Relaxed structures: R-3m NaHoS2(10-14) on I-42d CuInSe2(110)

3 cells of NaHoS2(10-14) on 2 of CuInSe2(110), with [20-2-1] along [1-10]; the film is strained by +2.7% and −1.6% in the plane and −0.2% along its normal. The learned potential PET-MAD placed the film on the substrate, for up to three pairs of terminations. DFT then relaxed up to 6 Å on each side of the interface, with the rest of the substrate held and the rest of the film rigid, and the same atoms of each slab alone.

The interface (22 Cu, 21 Ho, 22 In, 21 Na, 42 S and 44 Se atoms), relaxed in r2SCAN+rVV10:
172
Lattice="4.7131 6.689 0 -9.4933 6.689 0 0 0 53.76" pbc="T T F"
Se -6.941 7.616 6.728
Se 0.162 7.616 6.728
Se -2.388 4.078 6.895
Se -4.778 10.767 6.895
In -9.012 6.515 7.599
In -1.908 6.515 7.599
Cu -6.826 9.763 7.616
Cu 0.277 9.763 7.616
Cu -6.184 6.815 8.837
Cu 0.919 6.815 8.837
Se -5.91 4.343 8.94
Se 1.193 4.343 8.94
In -1.187 3.265 9.042
In -3.577 9.954 9.042
Se -3.761 7.378 9.172
Se 3.342 7.378 9.172
Se -7.209 7.451 10.941
Se -0.106 7.451 10.941
Cu -2.399 6.683 11.048
Cu 4.705 6.683 11.048
In -4.744 3.377 11.064
In 2.359 3.377 11.064
Se -2.302 4.273 11.198
Se -4.692 10.962 11.198
Se -1.115 0.937 12.989
Se -3.506 7.626 12.989
Cu -1.195 3.345 13.112
In -5.942 6.689 13.112
In 1.161 6.689 13.112
Cu -3.585 10.034 13.112
Se 1.099 4.08 13.236
Se -1.291 10.769 13.236
Se -2.453 4.08 15.034
Se -4.843 10.769 15.034
In 0 0 15.158
Cu -4.747 3.344 15.158
Cu 2.357 3.344 15.158
In -2.39 6.689 15.158
Se -7.057 7.626 15.281
Se 0.046 7.626 15.281
Se -5.862 4.282 17.08
Se 1.241 4.282 17.08
In -1.195 3.345 17.204
Cu -5.942 6.689 17.204
Cu 1.161 6.689 17.204
In -3.585 10.034 17.204
Se -3.648 7.424 17.327
Se 3.455 7.424 17.327
Se -7.199 7.424 19.126
Se -0.096 7.424 19.126
Cu 0 0 19.249
In -4.747 3.344 19.249
In 2.357 3.344 19.249
Cu -2.39 6.689 19.249
Se -2.31 4.282 19.373
Se -4.701 10.971 19.373
Se -1.115 0.937 21.172
Se -3.506 7.626 21.172
Cu -1.195 3.345 21.295
In -5.942 6.689 21.295
In 1.161 6.689 21.295
Cu -3.585 10.034 21.295
Se 1.099 4.08 21.419
Se -1.291 10.769 21.419
Se -2.559 4.159 23.122
Se -4.789 10.704 23.231
Cu -7.07 9.956 23.272
In -4.716 13.312 23.286
In -2.469 6.752 23.439
Se -0.055 7.741 23.36
Cu -4.854 3.47 23.476
Se -6.998 7.572 23.508
In -1.085 3.296 25.057
Se 1.256 4.361 25.068
Cu 1.02 6.738 25.2
Se 3.335 7.436 25.294
Se -5.883 4.33 25.487
Cu -5.888 6.758 25.536
In -3.601 10.019 25.466
Se -3.588 7.419 25.769
Cu -9.298 6.664 26.823
Se -2.223 4.194 27.203
In 2.224 3.514 27.316
Se 0.081 7.193 27.299
Se -7.264 7.617 27.349
In 0.198 9.685 27.323
Se -4.829 11.118 27.468
Cu -2.214 6.587 27.723
S 1.086 4.128 29.574
S -4.389 3.413 30.021
Ho -1.62 3.805 29.975
S -2.175 6.492 30.034
Na 0.766 7.068 30.041
S -1.144 1.131 30.124
Ho -7.92 8.132 30.09
Na -2.609 9.349 30.09
Ho -4.805 6.174 30.232
Na -5.55 11.56 30.207
S -7.421 5.505 30.26
S -5.323 8.707 30.253
S -1.69 3.747 32.699
Ho -1.197 1.065 32.838
S -8.031 8.189 32.822
Ho -4.379 3.259 32.866
Na 1.174 4.37 32.872
Ho -7.533 5.509 32.905
S -4.822 5.929 32.862
Na -2.01 6.637 32.869
S 0.826 7.284 32.922
Na -5.19 8.855 32.95
S -2.32 9.517 32.967
S -5.515 11.763 32.97
S -1.229 0.998 35.605
S -4.394 3.227 35.605
S -7.558 5.457 35.605
Na -1.568 3.893 35.672
S 1.256 4.559 35.74
Na -4.732 6.122 35.672
S -1.908 6.788 35.74
Ho 0.789 7.237 35.673
Na -7.897 8.352 35.672
S -5.073 9.018 35.74
Ho -2.375 9.466 35.673
Ho -5.54 11.696 35.673
S 0.754 7.173 38.399
S -2.41 9.403 38.399
S -5.575 11.633 38.399
Na -1.133 1.15 38.467
Na -4.297 3.379 38.467
S -1.474 4.045 38.534
Ho 1.224 4.493 38.467
Na -7.462 5.609 38.467
S -4.638 6.275 38.534
Ho -1.94 6.723 38.467
S -7.802 8.505 38.534
Ho -5.105 8.953 38.467
S 1.189 4.43 41.194
S -1.975 6.66 41.194
S -5.14 8.889 41.194
S -1.039 1.302 41.328
S -4.203 3.532 41.328
Ho -1.506 3.98 41.261
S -7.367 5.761 41.328
Ho -4.67 6.21 41.261
Na 0.851 7.325 41.261
Ho -7.834 8.439 41.261
Na -2.314 9.555 41.261
Na -5.478 11.784 41.261
S -1.55 3.93 44.01
S -4.714 6.159 44.01
S -7.879 8.389 44.01
Ho -1.066 1.252 44.092
Ho -4.231 3.482 44.092
Na 1.268 4.564 44.1
Ho -7.395 5.711 44.092
Na -1.896 6.794 44.1
S 0.939 7.459 44.079
Na -5.061 9.024 44.1
S -2.225 9.689 44.079
S -5.39 11.918 44.079
Ho 0.84 7.317 46.723
Ho -2.324 9.547 46.723
Ho -5.489 11.776 46.723
S -1.165 1.115 46.823
S -4.329 3.345 46.823
S -7.494 5.574 46.823
Na -1.439 4.082 46.892
Na -4.604 6.312 46.892
Na -7.768 8.542 46.892
S 1.38 4.723 47.005
S -1.784 6.953 47.005
S -4.948 9.183 47.005

The strained slab of R-3m NaHoS2(10-14) alone (21 Ho, 21 Na and 42 S atoms), relaxed in r2SCAN+rVV10:
84
Lattice="4.7131 6.689 0 -9.4933 6.689 0 0 0 30.24" pbc="T T F"
S 1.027 4.203 6.615
S -2.138 6.433 6.614
S -5.303 8.662 6.613
Na 0.687 7.085 6.706
Na -2.475 9.314 6.707
Na -5.637 11.542 6.706
S -1.12 1.156 6.79
S -4.285 3.385 6.79
S -7.449 5.615 6.79
Ho -1.587 3.854 6.905
Ho -4.752 6.083 6.905
Ho -7.916 8.313 6.905
Ho -1.222 1.012 9.511
Ho -4.386 3.242 9.511
S -1.686 3.715 9.517
Na 1.161 4.396 9.497
Ho -7.551 5.471 9.511
S -4.85 5.944 9.517
Na -2.004 6.626 9.497
S -8.014 8.174 9.517
Na -5.168 8.855 9.495
S 0.82 7.271 9.593
S -2.344 9.501 9.593
S -5.509 11.73 9.593
S -1.245 0.969 12.258
S -4.41 3.199 12.258
Na -1.583 3.864 12.326
S -7.574 5.428 12.258
Na -4.748 6.094 12.326
Ho 0.774 7.208 12.326
Na -7.912 8.323 12.326
Ho -2.391 9.438 12.326
Ho -5.555 11.667 12.326
S 1.24 4.53 12.393
S -1.924 6.76 12.393
S -5.088 8.989 12.393
Na -1.148 1.121 15.12
Na -4.313 3.351 15.12
Ho 1.208 4.465 15.12
Na -7.477 5.58 15.12
Ho -1.956 6.695 15.12
S 0.738 7.144 15.053
Ho -5.12 8.924 15.12
S -2.426 9.374 15.053
S -5.59 11.604 15.053
S -1.489 4.017 15.188
S -4.654 6.246 15.188
S -7.818 8.476 15.188
S 1.173 4.401 17.847
S -1.991 6.631 17.847
S -5.156 8.861 17.847
Ho -1.521 3.951 17.915
Ho -4.686 6.181 17.915
Na 0.835 7.296 17.914
Ho -7.85 8.411 17.915
Na -2.329 9.526 17.914
Na -5.494 11.756 17.914
S -1.054 1.273 17.982
S -4.219 3.503 17.982
S -7.383 5.733 17.982
Ho -1.082 1.223 20.745
Ho -4.246 3.453 20.745
S -1.565 3.901 20.664
Ho -7.411 5.683 20.745
S -4.73 6.131 20.664
S 0.923 7.43 20.733
S -7.894 8.36 20.664
S -2.241 9.66 20.733
S -5.405 11.89 20.733
Na 1.252 4.536 20.753
Na -1.912 6.766 20.753
Na -5.076 8.995 20.753
Ho 0.825 7.288 23.377
Ho -2.34 9.518 23.377
Ho -5.504 11.748 23.377
S -1.181 1.087 23.476
S -4.345 3.316 23.476
Na -1.455 4.054 23.546
S -7.509 5.546 23.476
Na -4.619 6.284 23.546
Na -7.783 8.513 23.546
S 1.365 4.695 23.659
S -1.8 6.925 23.659
S -4.964 9.154 23.659
